Relaxed structures from a DFT study of gaseous Ge(NH2)2; name: diamidogermanium

They can include metastable forms and fragments. An ion may have rearranged or come apart. Learned potentials proposed many of the starting structures.

The neutral form of Ge(NH2)2 (1 Ge, 4 H and 2 N atoms, singlet), relaxed in ωB97X-D3(BJ):
7
pbc="F F F"
Ge -1.127 0.24 0.448
N -0.324 -1.331 -0.023
H 0.61 -1.441 -0.386
H -0.809 -2.209 0.059
N 0.273 1.342 0.045
H 0.208 2.337 0.179
H 1.17 1.061 -0.32

The cation of Ge(NH2)2 (1 Ge, 4 H and 2 N atoms, charge +1, doublet), relaxed in ωB97X-D3(BJ):
7
pbc="F F F"
Ge -0.163 -0.085 0.946
N -0.633 -1.305 -0.256
H 0.012 -1.531 -1.007
H -1.211 -2.093 0.013
N 0.643 1.311 0.2
H 0.28 1.68 -0.674
H 1.072 2.024 0.777
